Relaxed structures: P-4m2 HgCdTe2(001) [zincblende (100)] on P-4m2 InGaSb2(100) [zincblende (110)]

4 cells of HgCdTe2(001) on 3 of InGaSb2(100), with [1-10] along [001]; the film is strained by +2.3% and −2.0% in the plane and −0.1% along its normal. The learned potential PET-MAD placed the film on the substrate, for up to three pairs of terminations. DFT then relaxed up to 6 Å on each side of the interface, with the rest of the substrate held and the rest of the film rigid, and the same atoms of each slab alone.

The interface (16 Cd, 15 Ga, 16 Hg, 15 In, 30 Sb and 32 Te atoms), relaxed in r2SCAN+rVV10:
124
Lattice="0 6.3882 0 -13.3339 0 0 0 0 60.48" pbc="T T F"
Sb -8.892 1.559 7.178
Sb -4.447 1.559 7.178
Sb -0.003 1.559 7.178
Ga -11.115 2.757 8.038
Ga -6.67 2.757 8.038
Ga -2.225 2.757 8.038
In -13.331 0.079 9.611
In -8.887 0.079 9.611
In -4.442 0.079 9.611
Sb -11.112 4.736 9.771
Sb -6.668 4.736 9.771
Sb -2.223 4.736 9.771
Sb -8.889 1.708 11.939
Sb -4.445 1.708 11.939
Sb 0 1.708 11.939
Ga -11.112 3.194 11.939
Ga -6.667 3.194 11.939
Ga -2.222 3.194 11.939
In -8.889 0 14.161
In -4.445 0 14.161
In 0 0 14.161
Sb -11.112 4.681 14.161
Sb -6.667 4.681 14.161
Sb -2.222 4.681 14.161
Sb -8.889 1.708 16.383
Sb -4.445 1.708 16.383
Sb 0 1.708 16.383
Ga -11.112 3.194 16.383
Ga -6.667 3.194 16.383
Ga -2.222 3.194 16.383
In -8.889 0 18.606
In -4.445 0 18.606
In 0 0 18.606
Sb -11.112 4.681 18.606
Sb -6.667 4.681 18.606
Sb -2.222 4.681 18.606
Sb -8.889 1.708 20.828
Sb -4.445 1.708 20.828
Sb 0 1.708 20.828
Ga -11.112 3.194 20.828
Ga -6.667 3.194 20.828
Ga -2.222 3.194 20.828
Sb -11.066 4.696 22.999
Sb -2.243 4.732 22.954
In -13.305 6.358 23.008
In -4.494 0.043 23.124
In -8.865 0.068 23.131
Sb -6.69 4.682 23.102
Ga -2.126 3.144 25.046
Sb -13.298 1.609 25.236
Ga -11.158 3.24 25.197
Sb -4.446 1.844 25.348
Sb -8.911 1.736 25.427
Ga -6.702 3.282 25.404
Sb -2.128 4.822 27.067
In -4.296 0.102 27.538
Sb -11.134 4.316 27.566
Sb -6.704 5.004 27.587
In -13.091 6.319 27.584
In -9.234 6.331 27.627
Hg -2.856 3.079 28.969
Hg -12.767 2.023 29.224
Te -6.078 3.626 29.962
Te -3.083 0.634 30.21
Te -9.923 1.04 30.167
Te -0.191 4.306 30.629
Cd -8.128 2.526 31.68
Cd -5.095 5.681 31.713
Cd -11.316 5.568 31.761
Cd -1.506 2.502 32.261
Te -6.619 0.871 33.435
Te -13.135 0.713 33.507
Te -9.805 3.959 33.468
Te -3.409 4.124 33.495
Hg -11.591 2.426 35.11
Hg -4.924 2.426 35.11
Hg -8.257 5.62 35.11
Hg -1.591 5.62 35.11
Te -9.924 0.829 36.754
Te -3.257 0.829 36.754
Te -13.258 4.023 36.754
Te -6.591 4.023 36.754
Cd -8.257 2.426 38.383
Cd -1.591 2.426 38.383
Cd -11.591 5.62 38.383
Cd -4.924 5.62 38.383
Te -13.258 0.829 40.013
Te -6.591 0.829 40.013
Te -9.924 4.023 40.013
Te -3.257 4.023 40.013
Hg -11.591 2.426 41.657
Hg -4.924 2.426 41.657
Hg -8.257 5.62 41.657
Hg -1.591 5.62 41.657
Te -9.924 0.829 43.301
Te -3.257 0.829 43.301
Te -13.258 4.023 43.301
Te -6.591 4.023 43.301
Cd -8.257 2.426 44.931
Cd -1.591 2.426 44.931
Cd -11.591 5.62 44.931
Cd -4.924 5.62 44.931
Te -13.258 0.829 46.561
Te -6.591 0.829 46.561
Te -9.924 4.023 46.561
Te -3.257 4.023 46.561
Hg -11.591 2.426 48.205
Hg -4.924 2.426 48.205
Hg -8.257 5.62 48.205
Hg -1.591 5.62 48.205
Te -9.922 0.816 49.848
Te -3.255 0.816 49.848
Te -13.263 4.038 49.847
Te -6.596 4.038 49.847
Cd -8.266 2.435 51.465
Cd -1.599 2.435 51.465
Cd -11.599 5.627 51.491
Cd -4.932 5.627 51.491
Te -13.039 1.081 53.172
Te -6.372 1.081 53.172
Te -10.15 3.793 53.18
Te -3.483 3.793 53.18
Hg -8.261 5.633 53.285
Hg -1.594 5.633 53.285

The strained slab of P-4m2 HgCdTe2(001) [zincblende (100)] alone (16 Cd, 16 Hg and 32 Te atoms), relaxed in r2SCAN+rVV10:
64
Lattice="0 6.3882 0 -13.3339 0 0 0 0 38.4" pbc="T T F"
Hg -11.571 2.423 7.571
Hg -4.904 2.424 7.571
Te -9.684 0.59 7.688
Te -3.017 0.59 7.688
Te -6.789 4.26 7.691
Te -0.121 4.259 7.691
Cd -8.236 2.424 9.363
Cd -1.569 2.424 9.363
Cd -11.568 5.619 9.391
Cd -4.901 5.619 9.391
Te -13.232 0.843 11.018
Te -6.565 0.843 11.018
Te -9.908 4.006 11.019
Te -3.241 4.006 11.018
Hg -11.574 2.428 12.652
Hg -4.907 2.428 12.652
Hg -8.24 5.622 12.652
Hg -1.573 5.622 12.652
Te -9.907 0.831 14.296
Te -3.24 0.831 14.296
Te -13.24 4.025 14.296
Te -6.573 4.025 14.296
Cd -8.24 2.428 15.925
Cd -1.573 2.428 15.925
Cd -11.574 5.622 15.925
Cd -4.907 5.622 15.925
Te -13.24 0.831 17.555
Te -6.573 0.831 17.555
Te -9.907 4.025 17.555
Te -3.24 4.025 17.555
Hg -11.574 2.428 19.199
Hg -4.907 2.428 19.199
Hg -8.24 5.622 19.199
Hg -1.573 5.622 19.199
Te -9.907 0.831 20.843
Te -3.24 0.831 20.843
Te -13.24 4.025 20.843
Te -6.573 4.025 20.843
Cd -8.24 2.428 22.473
Cd -1.573 2.428 22.473
Cd -11.574 5.622 22.473
Cd -4.907 5.622 22.473
Te -13.24 0.831 24.103
Te -6.573 0.831 24.103
Te -9.907 4.025 24.103
Te -3.24 4.025 24.103
Hg -11.574 2.428 25.747
Hg -4.907 2.428 25.747
Hg -8.24 5.622 25.747
Hg -1.573 5.622 25.747
Te -9.905 0.818 27.39
Te -3.238 0.818 27.39
Te -13.246 4.04 27.389
Te -6.579 4.04 27.389
Cd -8.248 2.437 29.007
Cd -1.581 2.437 29.007
Cd -11.581 5.63 29.033
Cd -4.914 5.63 29.033
Te -13.021 1.083 30.715
Te -6.354 1.083 30.715
Te -10.133 3.795 30.722
Te -3.466 3.795 30.722
Hg -8.244 5.635 30.826
Hg -1.577 5.635 30.826

The interface (16 Cd, 15 Ga, 16 Hg, 15 In, 30 Sb and 32 Te atoms), relaxed in r2SCAN+rVV10:
124
Lattice="0 6.3882 0 -13.3339 0 0 0 0 60.48" pbc="T T F"
Sb -11.119 4.46 7.263
Sb -6.674 4.46 7.263
Sb -2.229 4.46 7.263
In -8.896 5.939 8.013
In -4.452 5.939 8.013
In -0.007 5.939 8.013
Ga -11.106 3.246 9.645
Ga -6.662 3.246 9.645
Ga -2.217 3.246 9.645
Sb -13.331 1.752 9.705
Sb -8.886 1.752 9.705
Sb -4.441 1.752 9.705
In -8.889 0 11.922
In -4.445 0 11.922
In 0 0 11.922
Sb -11.112 4.681 11.922
Sb -6.667 4.681 11.922
Sb -2.222 4.681 11.922
Sb -8.889 1.708 14.145
Sb -4.445 1.708 14.145
Sb 0 1.708 14.145
Ga -11.112 3.194 14.145
Ga -6.667 3.194 14.145
Ga -2.222 3.194 14.145
In -8.889 0 16.367
In -4.445 0 16.367
In 0 0 16.367
Sb -11.112 4.681 16.367
Sb -6.667 4.681 16.367
Sb -2.222 4.681 16.367
Sb -8.889 1.708 18.59
Sb -4.445 1.708 18.59
Sb 0 1.708 18.59
Ga -11.112 3.194 18.59
Ga -6.667 3.194 18.59
Ga -2.222 3.194 18.59
In -8.889 0 20.812
In -4.445 0 20.812
In 0 0 20.812
Sb -11.112 4.681 20.812
Sb -6.667 4.681 20.812
Sb -2.222 4.681 20.812
Sb -0.002 1.708 23.022
Ga -11.108 3.152 22.958
Ga -2.227 3.16 22.957
Sb -8.87 1.661 23.132
Sb -4.452 1.654 23.133
Ga -6.654 3.167 23.051
Sb -11.233 4.752 25.04
Sb -2.125 4.76 25.04
In -0.01 0.231 25.41
Sb -6.643 4.557 25.378
In -8.893 6.225 25.351
In -4.425 6.296 25.421
Ga -11.232 3.184 27.138
Ga -1.978 3.302 27.206
Sb -8.986 1.75 27.48
Sb -4.274 1.891 27.514
Ga -6.648 3.127 27.687
Sb -13.303 1.653 27.854
Hg -10.421 4.959 28.817
Hg -2.279 5.188 28.872
Te -7.088 4.648 29.795
Te -3.462 1.074 30.122
Te -10.011 1.201 30.077
Te -13.185 4.263 30.325
Cd -8.196 2.761 31.584
Cd -5.247 5.785 31.621
Cd -1.749 2.871 31.715
Cd -11.855 5.802 32.107
Te -6.68 1.153 33.335
Te -3.454 4.41 33.336
Te -0.115 1.256 33.415
Te -9.899 4.282 33.379
Hg -11.698 2.774 35.005
Hg -5.031 2.774 35.005
Hg -8.365 5.968 35.005
Hg -1.698 5.968 35.005
Te -10.031 1.177 36.649
Te -3.364 1.177 36.649
Te -6.698 4.371 36.649
Te -0.031 4.371 36.649
Cd -8.365 2.774 38.279
Cd -1.698 2.774 38.279
Cd -11.698 5.968 38.279
Cd -5.031 5.968 38.279
Te -6.698 1.177 39.909
Te -0.031 1.177 39.909
Te -10.031 4.371 39.909
Te -3.364 4.371 39.909
Hg -11.698 2.774 41.553
Hg -5.031 2.774 41.553
Hg -8.365 5.968 41.553
Hg -1.698 5.968 41.553
Te -10.031 1.177 43.196
Te -3.364 1.177 43.196
Te -6.698 4.371 43.196
Te -0.031 4.371 43.196
Cd -8.365 2.774 44.826
Cd -1.698 2.774 44.826
Cd -11.698 5.968 44.826
Cd -5.031 5.968 44.826
Te -6.698 1.177 46.456
Te -0.031 1.177 46.456
Te -10.031 4.371 46.456
Te -3.364 4.371 46.456
Hg -11.698 2.774 48.1
Hg -5.031 2.774 48.1
Hg -8.365 5.968 48.1
Hg -1.698 5.968 48.1
Te -10.037 1.192 49.743
Te -3.37 1.192 49.743
Te -6.696 4.358 49.743
Te -0.029 4.358 49.743
Cd -8.372 2.781 51.386
Cd -1.705 2.781 51.386
Cd -11.707 5.977 51.36
Cd -5.04 5.977 51.36
Te -6.924 0.946 53.075
Te -0.257 0.946 53.075
Te -9.812 4.623 53.068
Te -3.145 4.623 53.068
Hg -11.702 2.786 53.18
Hg -5.035 2.786 53.18
